Relaxed surfaces of HfBiCo (F-43m)

Miller indices refer to the conventional cell with roughly a = 6.2 Å. A slab's termination, or an adsorbate's site, needn't be the most stable one. Unless it was free, the lattice is the bulk crystal's, which may come from another functional.

A (100) slab (10 Bi, 10 Co and 10 Hf atoms), relaxed in r2SCAN:
30
Lattice="6.1507 0 0 0 6.1507 0 0 0 30.3768" pbc="T T F"
Co 1.538 4.613 7.85
Bi 3.249 0.174 8.797
Bi 5.977 2.902 8.797
Hf 2.91 3.241 9.195
Hf 0.165 5.985 9.195
Co 1.538 1.538 10.602
Co 4.613 4.613 10.602
Hf 0.016 3.091 12.039
Hf 3.06 6.135 12.039
Bi 6.137 0.014 12.164
Bi 3.09 3.061 12.164
Co 4.613 1.538 13.649
Co 1.538 4.613 13.643
Hf 0.004 0 15.188
Bi 3.078 0 15.188
Hf 3.071 3.075 15.188
Bi 6.148 3.075 15.188
Co 1.538 1.538 16.733
Co 4.613 4.613 16.728
Bi 3.09 3.09 18.212
Bi 6.137 6.137 18.212
Hf 3.06 0.016 18.337
Hf 0.016 3.06 18.337
Co 4.613 1.538 19.775
Co 1.538 4.613 19.775
Hf 0.165 0.165 21.182
Hf 2.91 2.91 21.182
Bi 5.977 3.249 21.58
Bi 3.249 5.977 21.58
Co 1.538 1.538 22.527

A (100) slab (5 Bi, 5 Co and 5 Hf atoms), relaxed in r2SCAN with the first 6 atoms held:
15
Lattice="4.3492 0 0 0 4.3492 0 0 0 28.8392" pbc="T T F"
Hf 0 0 12.113
Bi 2.175 2.175 12.113
Co 0 2.175 13.651
Bi 0 0 15.188
Hf 2.175 2.175 15.188
Co 2.175 0 16.726
Co 0 2.175 7.721
Bi 0 0 8.977
Hf 2.175 2.175 9.081
Co 2.175 0 10.609
Bi 2.175 2.175 18.201
Hf 0 0 18.314
Co 0 2.175 19.786
Hf 2.175 2.175 21.161
Bi 0 0 21.557

A (110) slab (7 Bi, 7 Co and 7 Hf atoms), relaxed in r2SCAN:
21
Lattice="4.3492 0 0 0 6.1507 0 0 0 28.0477" pbc="T T F"
Bi 0 3.196 7.236
Hf 0 0.094 7.676
Co 2.175 1.53 7.68
Hf 2.175 3.009 9.596
Co 0 4.638 9.65
Bi 2.175 6.083 9.746
Bi 0 3.06 11.824
Co 2.175 1.509 11.865
Hf 0 6.141 11.87
Hf 2.175 3.044 14.024
Co 0 4.59 14.024
Bi 2.175 6.117 14.024
Co 2.175 1.509 16.182
Bi 0 3.06 16.223
Hf 0 6.141 16.178
Bi 2.175 6.083 18.302
Co 0 4.638 18.397
Hf 2.175 3.009 18.452
Hf 0 0.094 20.372
Co 2.175 1.53 20.367
Bi 0 3.196 20.812

A (111) slab (4 Bi, 4 Co and 4 Hf atoms), relaxed in r2SCAN with the first 6 atoms held:
12
Lattice="4.3492 0 0 -2.1746 3.7665 0 0 0 27.429" pbc="T T F"
Bi 2.175 1.256 11.051
Co 0 0 11.939
Hf 0 2.511 12.827
Bi 0 0 14.602
Co 0 2.511 15.49
Hf 2.175 1.256 16.378
Bi 0 2.511 7.534
Co 2.175 1.256 8.4
Hf 0 0 9.246
Bi 0 2.511 18.161
Co 2.175 1.256 19.075
Hf 0 0 19.886

A (331) slab (10 Bi, 10 Co and 10 Hf atoms), relaxed in r2SCAN with the first 12 atoms held:
30
Lattice="4.3492 0 0 2.1746 9.4789 0 0 0 28.4052" pbc="T T F"
Bi 4.349 3.991 11.733
Co 2.175 2.494 12.086
Hf 4.349 0.998 12.439
Bi 2.175 7.483 13.144
Co 4.349 5.987 13.497
Hf 2.175 4.49 13.85
Bi 2.175 1.497 14.555
Co 0 0 14.908
Hf 4.349 7.982 15.261
Bi 4.349 4.989 15.966
Co 2.175 3.492 16.319
Hf 4.349 1.996 16.672
Bi 4.349 2.915 7.474
Co 2.175 1.5 8.015
Hf 2.175 9.473 8.355
Bi 2.175 6.491 8.683
Co 4.349 4.949 9.254
Hf 2.175 3.505 9.585
Bi 2.175 0.481 10.398
Co 2.175 8.495 10.643
Hf 4.349 6.935 10.945
Bi 2.175 8.459 17.397
Co 4.349 7.013 17.781
Hf 2.175 5.455 18.159
Bi 2.175 2.406 18.714
Co 4.349 0.985 19.147
Hf 4.349 8.95 19.519
Co 2.175 4.359 20.384
Bi 4.35 6.055 20.435
Hf 4.349 2.973 20.704

A (210) slab (20 Bi, 20 Co and 20 Hf atoms), relaxed in r2SCAN:
60
Lattice="6.1507 0 0 0 13.7535 0 0 0 28.7535" pbc="T T F"
Co 4.485 1.851 7.749
Bi 2.787 13.583 7.91
Bi 6.042 6.867 8
Hf 3.033 6.937 8.436
Hf 5.906 0.095 8.458
Co 1.646 4.983 9.007
Co 4.593 11.747 9.046
Bi 0.07 2.914 9.395
Bi 3.007 9.703 9.403
Hf 3.14 2.63 9.587
Hf 6.105 9.577 9.614
Co 1.492 0.703 10.275
Co 4.591 7.598 10.276
Hf 0.104 5.55 10.892
Hf 3.142 12.417 10.891
Bi 3.19 5.456 11.005
Bi 0.07 12.342 11.006
Co 4.674 3.418 11.618
Co 1.54 10.282 11.609
Hf 0.017 1.402 12.259
Bi 3.096 1.375 12.327
Bi 0.026 8.247 12.336
Hf 3.096 8.275 12.287
Co 1.593 6.2 12.998
Co 4.638 13.07 13.011
Bi 0.053 4.129 13.678
Hf 3.125 4.12 13.7
Hf 0.023 10.999 13.707
Bi 3.101 10.997 13.683
Co 1.573 2.066 14.377
Co 4.648 8.937 14.376
Hf 3.098 0.004 15.047
Bi 0.026 0.005 15.071
Hf 0.049 6.883 15.053
Bi 3.128 6.874 15.076
Co 1.563 11.686 15.742
Co 4.668 4.802 15.755
Bi 3.102 2.756 16.418
Bi 0.02 9.628 16.427
Hf 0.02 2.728 16.467
Hf 3.093 9.601 16.494
Co 4.615 0.721 17.145
Co 1.599 7.585 17.135
Bi 0.115 5.546 17.748
Bi 3.146 12.415 17.748
Hf 3.18 5.453 17.861
Hf 0.067 12.34 17.863
Co 1.516 3.405 18.478
Co 4.568 10.3 18.479
Hf 3.03 1.426 19.139
Hf 0.064 8.373 19.167
Bi 6.082 1.3 19.35
Bi 3.145 8.089 19.358
Co 4.721 6.02 19.746
Co 1.517 13.009 19.707
Hf 6.108 4.065 20.318
Hf 2.831 10.908 20.295
Bi 2.967 4.135 20.753
Bi 5.862 11.173 20.844
Co 1.41 9.152 21.004
